Relaxed structures: Pd on Ga2AsP(001)

The contact is strained to fit the semiconductor's face, in one or more orientations, and the learned potential PET-MAD chose the terminations. DFT then relaxed each cell, with the semiconductor's middle held.

A periodic cell with two interfaces (As20Ga41P20Pd54), relaxed in r2SCAN:
135
Lattice="7.8608 0 0 0 7.8615 0 2.3174 -3.895 40.593" pbc="T T T"
As 3.93 1.965 0.719
As 7.861 1.965 0.719
As 3.93 5.896 0.719
As 7.861 5.896 0.719
Ga 1.965 1.965 2.159
Ga 5.896 1.965 2.159
Ga 1.965 5.896 2.159
Ga 5.896 5.896 2.159
P 1.965 0 3.501
P 5.896 0 3.501
P 1.965 3.931 3.501
P 5.896 3.931 3.501
Ga 3.93 0 4.842
Ga 7.861 0 4.842
Ga 3.93 3.931 4.842
Ga 7.861 3.931 4.842
As 3.913 1.959 6.283
As 7.878 1.959 6.283
As 3.915 5.903 6.283
As 7.877 5.903 6.283
Ga 5.896 1.96 7.687
Ga 5.896 5.901 7.689
Ga 1.965 1.931 7.765
Ga 1.966 5.931 7.763
P 5.895 0.001 9.029
P 5.898 3.93 9.002
P 1.967 3.932 9.058
P 1.964 -0.001 9.191
Ga 3.944 3.928 10.376
Ga 7.852 3.929 10.376
Ga 4.024 -0.002 10.483
Ga 7.764 -0.001 10.485
As 3.98 2.014 11.887
As 7.809 2.015 11.888
As 3.989 5.846 11.888
As 7.802 5.846 11.891
Pd 5.898 3.995 12.515
Pd 1.966 1.997 13.227
Pd 1.967 5.891 13.227
Pd 4.43 2.002 14.306
Pd 7.366 2 14.311
Pd 4.423 5.924 14.313
Pd 7.377 5.926 14.322
Ga 1.948 0.02 14.784
Ga 5.897 0.031 14.842
Ga 1.962 3.945 14.831
Ga 5.896 3.96 14.999
Pd 1.965 1.976 16.336
Pd 1.965 5.927 16.327
Pd 3.922 0.022 16.401
Pd 7.859 0.025 16.419
Pd 3.902 3.956 16.479
Pd 7.886 3.952 16.476
Pd 5.888 1.973 16.639
Pd 5.89 5.941 16.63
Pd 1.966 0.019 18.425
Pd 1.96 3.958 18.448
Pd 3.873 5.926 18.449
Pd 7.912 5.921 18.448
Pd 5.888 0.002 18.517
Pd 3.874 1.982 18.453
Pd 7.911 1.981 18.455
Pd 5.899 3.975 18.508
Pd 3.929 -0.006 20.404
Pd 7.859 -0.01 20.398
Pd 1.969 2.001 20.433
Pd 5.891 2.002 20.391
Pd 3.932 3.978 20.423
Pd 7.852 3.979 20.435
Pd 1.963 -1.951 20.459
Pd 5.893 -1.962 20.508
Pd 1.99 0.016 22.431
Pd 5.875 0.04 22.445
Pd 7.863 1.942 22.363
Pd 3.923 2 22.391
Pd 3.901 -1.959 22.51
Pd 7.888 -1.897 22.514
Pd 5.923 3.917 22.545
Pd 1.937 3.968 22.506
P 1.955 2.007 23.703
P 1.972 -1.944 23.847
P 5.866 1.949 23.776
Ga 5.87 -1.925 24.014
Pd 7.829 2.566 25.025
Pd 1.497 0.136 25.144
Pd 3.902 1.665 25.122
Pd 6.306 0.173 25.309
Pd 2.403 3.933 25.349
Pd 7.983 -2.294 25.352
Pd 3.781 -1.489 25.445
Pd 5.474 3.921 25.504
Ga 4.363 0.341 27.125
Ga 9.078 1.87 27.05
P 3.984 4.654 27.1
Ga 7.478 3.992 27.245
Ga 8.067 -0.596 27.253
Pd 5.865 -1.673 27.471
Pd 1.811 -2.562 27.747
Pd 6.635 1.556 27.705
Pd 3.339 2.586 27.879
Pd 2.238 0.102 28.652
Pd 5.623 3.915 28.882
Pd 4.915 0.13 29.547
As 6.201 -1.919 30.092
As 2.264 -1.849 30.095
As 2.496 2 30.165
As 6.347 2.043 30.199
Ga 4.251 -1.948 31.576
Ga 8.199 -1.859 31.562
Ga 8.325 2.021 31.585
Ga 4.366 1.937 31.7
P 8.226 4.007 32.916
P 4.274 -0.022 33.024
P 8.213 0.067 32.957
P 4.281 3.959 32.965
Ga 2.304 0.032 34.328
Ga 6.257 0.033 34.323
Ga 2.315 3.973 34.304
Ga 6.262 3.97 34.294
As 2.317 -1.93 35.751
As 6.248 -1.93 35.751
As 2.317 2.001 35.751
As 6.248 2.001 35.751
Ga 4.283 -1.93 37.191
Ga 8.213 -1.93 37.191
Ga 4.283 2.001 37.191
Ga 8.213 2.001 37.191
P 4.283 0.036 38.533
P 8.213 0.036 38.533
P 4.283 3.967 38.533
P 8.213 3.966 38.533
Ga 2.317 0.036 39.874
Ga 6.248 0.036 39.874
Ga 2.317 3.966 39.874
Ga 6.248 3.967 39.874

A periodic cell with two interfaces (As17Ga37P20Pd54), relaxed in r2SCAN:
128
Lattice="3.9304 3.9307 0 -7.8608 7.8615 0 1.0352 -2.4063 37.358" pbc="T T T"
As 0 1.965 0.719
As -3.93 5.896 0.719
As 0 5.896 0.719
As -3.93 9.827 0.719
Ga -1.965 1.965 2.159
Ga 1.965 1.965 2.159
Ga -5.896 5.896 2.159
Ga -1.965 5.896 2.159
P -1.965 3.931 3.501
P 1.965 3.931 3.501
P -5.896 7.862 3.501
P -1.965 7.862 3.501
Ga 0 0 4.842
Ga -3.93 3.931 4.842
Ga 0 3.931 4.842
Ga -3.93 7.862 4.842
As -3.719 5.867 6.248
As -0.032 1.973 6.319
As 0.027 5.89 6.279
As -3.988 9.817 6.301
Ga -5.852 6.107 7.491
Ga -1.984 1.859 7.828
Ga 1.91 2.172 7.802
Ga -1.669 5.65 8.005
Pd -3.988 4.793 8.48
P -5.81 7.914 8.98
Pd 1.716 3.976 9.448
P -0.711 3.972 9.563
P -1.391 7.321 9.676
P 0.103 -0.384 9.953
Pd -3.831 7.142 10.016
Pd -2.778 2.874 10.065
Pd -0.171 1.913 10.538
Pd -2.183 9.467 10.605
Pd -5.115 9.536 10.684
Pd -0.032 4.623 11.673
Pd -1.832 6.855 11.877
As -3.976 5.523 11.987
Pd 0.415 -0.323 12.213
Ga -1.562 1.31 12.499
Pd 1.153 2.304 12.945
Pd -3.282 3.27 12.928
Pd -4.599 7.853 12.91
Ga -2.547 9.367 13.283
Ga -1.481 5.056 13.668
Pd 0.928 4.729 14.43
Pd -3.976 5.537 14.443
Pd 3.349 2.444 14.46
Pd -1.055 2.762 14.495
Pd -1.912 7.387 14.549
Ga 1.33 0.41 14.643
Pd -3.411 3.147 15.873
Pd -4.327 7.951 15.891
Pd 1.174 2.538 16.03
Pd -6.252 5.978 15.953
Pd -0.808 0.581 16.09
Pd -1.411 5.088 16.105
Pd -3.832 5.541 17.221
Pd -1.877 7.461 17.217
Pd -1.093 2.858 17.461
Pd 0.895 4.824 17.546
Pd 1.363 0.331 17.619
Pd 3.3 2.314 17.668
Pd -3.499 3.379 18.778
Pd -6.025 5.743 18.855
Pd -4.088 7.669 18.882
Pd -1.39 5.198 19.165
Pd -0.79 0.64 19.32
Pd 0.979 2.879 19.508
P -1.801 7.528 19.473
P -1.404 2.876 19.698
P 1.719 0.643 19.8
Pd 3.509 1.889 20.7
Pd 0.954 5.548 20.907
Pd -2.937 6.607 21.287
Pd -5.71 6.805 21.315
Pd -4.502 4.1 21.457
Pd 0.444 1.255 21.72
Ga 2.171 3.593 21.847
Pd -1.063 3.712 21.865
Ga -2.667 8.837 22.692
P -2.819 4.897 22.797
Ga -0.253 5.955 23.082
Pd 2.782 0.782 23.178
Pd -1.72 1.518 23.64
Pd 0.231 -0.698 23.662
Pd 0.934 2.854 24.006
Pd -2.828 6.786 24.172
Pd -4.465 4.264 24.366
Pd -1.638 4.23 24.639
Ga -5.353 6.721 24.624
As 2.885 1.867 25.319
Ga -0.054 0.984 25.53
As 0.678 4.767 25.535
As -2.436 7.999 26.431
Pd 0.865 -1.17 26.592
Pd -4.056 6.09 26.669
Pd 1.154 2.756 26.943
As -2.703 3.917 26.887
Pd -1.821 1.467 27.398
Ga -0.861 7.474 28.295
Ga -0.664 3.641 28.387
Ga -5.357 7.381 28.359
Ga 3.251 3.411 28.452
P 2.984 1.438 29.721
P -4.863 5.452 29.741
P -0.884 5.544 29.738
P -0.921 1.537 29.768
Ga 1.061 1.528 31.085
Ga -2.89 5.464 31.059
Ga 1.053 5.47 31.102
Ga -2.892 9.359 31.081
As 1.035 -0.441 32.516
As -2.895 3.49 32.516
As 1.035 3.49 32.516
As -2.895 7.421 32.516
Ga -0.93 3.49 33.956
Ga 3 3.49 33.956
Ga -4.86 7.421 33.956
Ga -0.93 7.421 33.956
P -0.93 1.524 35.297
P 3 1.524 35.297
P -4.86 5.455 35.297
P -0.93 5.455 35.297
Ga 1.035 1.524 36.639
Ga -2.895 5.455 36.639
Ga 1.035 5.455 36.639
Ga -2.895 9.386 36.639

A periodic cell with two interfaces (As20Ga42P19Pd64), relaxed in r2SCAN:
145
Lattice="7.8608 0 0 0 7.8615 0 -2.8849 -0.433 42.1375" pbc="T T T"
As 0 1.965 0.719
As 3.93 1.965 0.719
As 0 5.896 0.719
As 3.93 5.896 0.719
Ga 1.965 1.965 2.159
Ga 5.896 1.965 2.159
Ga 1.965 5.896 2.159
Ga 5.896 5.896 2.159
P 1.965 0 3.501
P 5.896 0 3.501
P 1.965 3.931 3.501
P 5.896 3.931 3.501
Ga 0 0 4.842
Ga 3.93 0 4.842
Ga 0 3.931 4.842
Ga 3.93 3.931 4.842
As 3.909 1.953 6.242
As 0.015 1.954 6.274
As -0.007 5.897 6.313
As 3.923 5.9 6.286
Ga 1.987 1.929 7.726
Ga 5.868 1.93 7.651
Ga 1.972 5.929 7.757
Ga 5.871 5.943 7.763
P 2.024 3.915 9.038
P 5.875 3.887 8.994
P 2.04 -0.013 9.146
P 5.788 0.042 9.108
Ga -0.055 0.578 10.139
Ga 0.003 3.462 10.208
Ga 4.003 3.273 10.349
Pd 3.986 0.647 10.56
Pd 1.586 7.095 11.633
As -0.056 5.305 11.974
Pd 6.247 7.275 11.979
Pd 2.371 4.26 12.09
As 2.491 1.695 12.243
Pd 0.05 1.971 12.202
As 3.894 6.355 12.264
Ga 5.358 1.761 12.486
Pd 5.319 4.376 12.477
Pd 3.668 2.645 14.225
Pd 2.249 6.062 14.185
Ga 1.106 3.671 14.336
Pd -0.676 5.593 14.317
Ga -0.672 0.344 14.437
Pd 4.742 7.506 14.369
Pd 6.57 2.788 14.493
Ga 4.629 4.948 15.007
As 2.409 0.551 15.135
Pd 0.712 2.109 16.341
Pd 0.596 7.149 16.34
Pd 2.575 4.21 16.37
Pd 6.073 0.906 16.638
Pd 3.339 6.78 16.692
Pd 5.954 6.144 16.769
Pd 3.498 1.695 16.896
Pd 5.529 3.52 16.866
Ga 0.068 4.534 16.877
Pd 1.806 0.477 18.601
Pd 1.536 5.688 18.569
Pd 4.161 5.185 18.745
Pd 4.542 -0.026 18.824
Pd -0.616 2.1 18.812
Pd 1.957 3.089 18.848
Pd -0.72 7.341 18.897
Pd -1.046 4.672 19.089
Pd 4.585 2.602 19.189
Pd 2.88 7.031 20.768
Pd 0.561 0.78 20.971
Pd 5.747 1.015 21.04
Pd 0.41 5.993 20.991
Pd 5.501 6.215 20.977
Pd 0.488 3.387 21.061
Pd 3.021 4.411 21.09
Pd 3.051 1.78 21.251
Pd 5.668 3.606 21.379
Pd 4.204 -0.208 23.043
Pd -0.79 7.352 23.009
Pd -0.686 2.177 23.243
Pd 1.978 5.99 23.2
Pd -0.526 4.806 23.266
Pd 4.561 5.069 23.293
Pd 1.662 0.721 23.459
Pd 1.816 3.409 23.479
Pd 4.322 2.402 23.65
P 5.79 0.76 24.35
Pd 6.123 3.779 25.338
Pd 0.344 6.401 25.413
Ga 2.327 1.933 25.486
Pd 5.543 6.574 25.463
Pd 3.403 4.37 25.618
Pd 2.937 7.327 25.582
Pd -0.235 1.208 25.868
Pd 4.806 1.462 26.345
Pd 0.763 3.778 26.277
P 1.893 5.698 26.859
P 5.03 3.755 27.254
Ga -1.277 7.484 27.566
Pd 1.294 -0.028 27.933
Pd 2.844 2.671 27.998
Pd 4.023 5.813 27.952
Pd -1.174 4.993 28.213
Ga 0.286 2.448 28.324
Ga 3.754 0.417 28.459
Pd 5.639 2.169 28.866
Pd 1.449 4.932 28.991
Pd 5.689 7.242 29.918
Ga 3.817 4.152 29.951
Ga 0.301 7.351 30.221
Pd 2.843 6.93 30.349
Pd -0.373 3.371 30.582
Pd 3.402 1.824 30.77
As -2.096 1.475 31.26
As 1.027 1.566 31.517
As 0.981 5.272 31.586
As 4.902 5.557 31.634
Ga -0.958 5.406 33.106
Ga 2.957 5.491 33.114
Ga 3.004 1.582 33.159
Ga -0.697 1.481 33.286
P -0.915 3.484 34.529
P 3.019 3.531 34.506
P -0.924 7.352 34.519
P 2.981 7.453 34.476
Ga 4.951 7.426 35.845
Ga 1.058 3.503 35.861
Ga 4.974 3.494 35.863
Ga 1.045 7.423 35.862
As 1.045 1.532 37.296
As 4.976 1.532 37.296
As 1.045 5.463 37.296
As 4.976 5.463 37.296
Ga -0.92 1.532 38.735
Ga 3.011 1.532 38.735
Ga -0.92 5.463 38.735
Ga 3.011 5.463 38.735
P -0.92 3.498 40.077
P 3.011 3.498 40.077
P -0.92 7.428 40.077
P 3.011 7.428 40.077
Ga 1.045 3.498 41.418
Ga 4.976 3.498 41.418
Ga 1.045 7.428 41.418
Ga 4.976 7.428 41.418

A periodic cell with two interfaces (As20Ga47P21Pd70), relaxed in r2SCAN:
158
Lattice="3.9304 3.9307 0 -11.7912 7.8615 0 5.1837 -1.0717 36.7488" pbc="T T T"
As 0 1.965 0.719
As -7.861 5.896 0.719
As -3.93 5.896 0.719
As 0 5.896 0.719
As -7.861 9.827 0.719
Ga -1.965 1.965 2.159
Ga 1.965 1.965 2.159
Ga -5.896 5.896 2.159
Ga -1.965 5.896 2.159
Ga -5.896 9.827 2.159
P -1.965 3.931 3.501
P 1.965 3.931 3.501
P -9.826 7.861 3.501
P -5.896 7.861 3.501
P -1.965 7.861 3.501
Ga -3.93 3.931 4.842
Ga 0 3.931 4.842
Ga 3.93 3.931 4.842
Ga -7.861 7.862 4.842
Ga -3.93 7.862 4.842
As -7.958 9.844 6.237
As -0.037 1.978 6.29
As -7.825 5.874 6.258
As -3.82 5.868 6.302
As 0.003 5.902 6.352
Ga -5.945 9.877 7.533
Ga 1.907 2.128 7.744
Ga -5.808 5.696 7.654
Ga -1.947 2.052 7.819
Ga -1.915 5.813 7.917
P -6.281 7.818 8.687
P -10.001 7.901 8.947
P 1.967 4.041 9.213
P -1.952 7.806 9.249
P -1.761 3.879 9.341
Pd -5.132 6.411 10.133
Pd -8.04 7.386 10.059
Pd -6.347 9.659 10.171
Ga -3.937 8.694 10.282
Pd 3.939 4.125 10.414
Pd 2.325 1.878 10.517
Pd -3.855 3.977 10.51
Pd 0.229 4.045 10.781
Pd -1.768 2.182 11.254
Pd -2.429 7.183 11.825
Ga 0.562 1.817 12.34
Ga -2.04 4.573 12.255
Pd -7.212 6.124 12.272
Pd -9.808 7.386 12.281
Pd -5.349 8.206 12.277
Ga -0.02 6.215 12.369
Ga -7.799 9.06 12.368
Ga -4.738 5.6 12.48
Pd 2.352 3.624 12.707
Pd -0.545 3.416 13.954
Pd -3.517 4.221 14.232
Pd -1.569 6.158 14.294
Pd 2.018 1.185 14.368
Pd 4.351 2.634 14.407
Pd 1.185 5.518 14.394
Pd -4.201 7.015 14.421
Pd -6.969 7.796 14.448
Pd -2.234 8.905 14.446
Pd -4.874 9.745 14.482
Ga 3.49 4.894 14.796
Pd 0.297 2.647 16.562
Pd -2.348 3.261 16.576
Pd -0.424 5.22 16.613
Pd -3.051 5.866 16.639
Pd -1.075 7.825 16.641
Pd -5.676 6.542 16.693
Pd -3.709 8.509 16.742
Pd -6.302 9.184 16.729
Pd 2.905 2.002 16.759
Pd 4.873 3.958 16.752
Pd 2.179 4.58 16.842
Pd -8.279 7.227 16.762
Pd -0.872 3.719 18.914
Pd -3.505 4.351 18.913
Pd 4.365 2.454 19.014
Pd 3.734 5.104 19.035
Pd -1.526 6.36 18.956
Pd -4.146 6.989 19.017
Pd -6.766 7.681 19.04
Pd -2.19 8.971 18.997
Pd 2.38 0.486 19.085
Pd 1.72 3.074 19.115
Pd 1.073 5.712 19.098
Pd -4.812 9.642 19.065
Pd -1.979 4.808 21.109
Ga -2.619 7.484 21.107
Pd 3.293 3.698 21.238
Ga 0.58 4.206 21.158
Pd 3.885 0.91 21.303
Pd -4.588 5.39 21.273
Pd -3.255 10.072 21.339
Pd 5.848 2.885 21.369
Pd 2.573 6.197 21.434
Pd -5.171 8.085 21.355
Pd -0.116 6.683 21.522
Pd 1.275 1.767 21.792
P 3.206 2.303 22.956
Ga -2.41 3.611 23.28
Pd -2.805 6.112 23.349
Ga -5.517 6.479 23.301
Ga -4.652 10.936 23.419
Pd 1.847 4.2 23.584
Pd -3.69 8.701 23.633
Pd -6.715 8.682 23.769
Pd 4.752 3.763 23.942
Pd -0.86 8.087 23.91
Pd -0.362 2.446 24.082
Pd -0.327 5.343 25.036
Pd 2.744 1.671 25.102
As -2.165 6.896 25.6
Pd -4.619 7.014 25.603
As 1.879 6.071 25.827
Pd -5.345 9.915 25.785
As 1.054 3.385 25.858
Pd -2.842 4.542 26.006
As -6.941 7.816 26.137
Pd -2.656 9.161 26.211
As 5.145 4.088 26.407
Ga -1.092 4.823 27.702
Ga -4.619 4.891 27.718
Ga 3.184 4.86 27.694
Ga 3.192 0.825 27.817
Ga -4.462 8.758 27.841
P -0.703 2.877 29.09
P 3.182 2.863 29.074
P -0.708 6.787 29.059
P 7.159 2.839 29.224
P -4.617 6.8 29.175
Ga 1.244 6.778 30.438
Ga 1.247 2.86 30.46
Ga 5.143 2.859 30.469
Ga -6.583 6.794 30.505
Ga -2.636 6.793 30.47
As 5.184 0.894 31.907
As -2.677 4.824 31.907
As 1.253 4.824 31.907
As 5.184 4.824 31.907
As -2.677 8.755 31.907
Ga 3.219 0.894 33.347
Ga -0.712 4.824 33.347
Ga 3.219 4.824 33.347
Ga -4.642 8.755 33.347
Ga -0.712 8.755 33.347
P -0.712 2.859 34.688
P 3.219 2.859 34.688
P 7.149 2.859 34.688
P -4.642 6.79 34.688
P -0.712 6.79 34.688
Ga 1.253 2.859 36.029
Ga 5.184 2.859 36.029
Ga -6.607 6.79 36.029
Ga -2.677 6.79 36.029
Ga 1.253 6.79 36.029
